Relaxed structures from a DFT study of a free-standing (11-20) film of 3 cation layers cut from hexagonal (P-3m1) La2O3; indexed on a 3.9 × 3.9 × 6.1 Å cell, bare

They can include metastable forms, forms that only their symmetry keeps from distorting, and reference structures, such as a clean host or a free molecule. Many lattices were held, and may come from another functional. Learned potentials proposed many of the starting structures, and made any amorphous part.

A film (6 La and 9 O atoms), relaxed in r2SCAN+rVV10:
15
Lattice="6.0785 0 0 0 6.8025 0 0 0 18.7" pbc="T T F"
O 1.003 4.289 6.997
La 4.882 4.574 7.338
O 3.795 2.568 7.478
La 1.515 2.182 7.57
O 0.066 0.251 7.866
O 3.78 5.582 9.068
La 1.408 5.627 9.321
La 4.589 1.169 9.385
O 6.036 3.401 9.352
O 2.216 1.215 9.638
O 5.933 6.546 10.842
La 4.481 4.615 11.136
O 2.201 4.229 11.228
La 1.114 2.223 11.366
O 4.991 2.507 11.703

A film (6 La and 9 O atoms), relaxed in r2SCAN+rVV10:
15
Lattice="6.0785 0 0 0 6.8025 0 0 0 18.2" pbc="T T F"
O 2.249 4.481 6.975
O 3.96 2.339 7.144
La 1.677 2.266 7.222
La 4.508 4.585 7.196
O 5.967 6.648 7.595
O 0.29 3.286 8.809
La 4.649 1.087 9.06
O 3.833 5.476 9.148
La 1.415 5.565 9.092
O 2.252 1.17 9.199
O 5.986 6.652 10.688
La 1.128 2.232 10.938
O 4.988 2.682 11.201
O 2.137 4.257 11.179
La 4.398 4.793 11.225
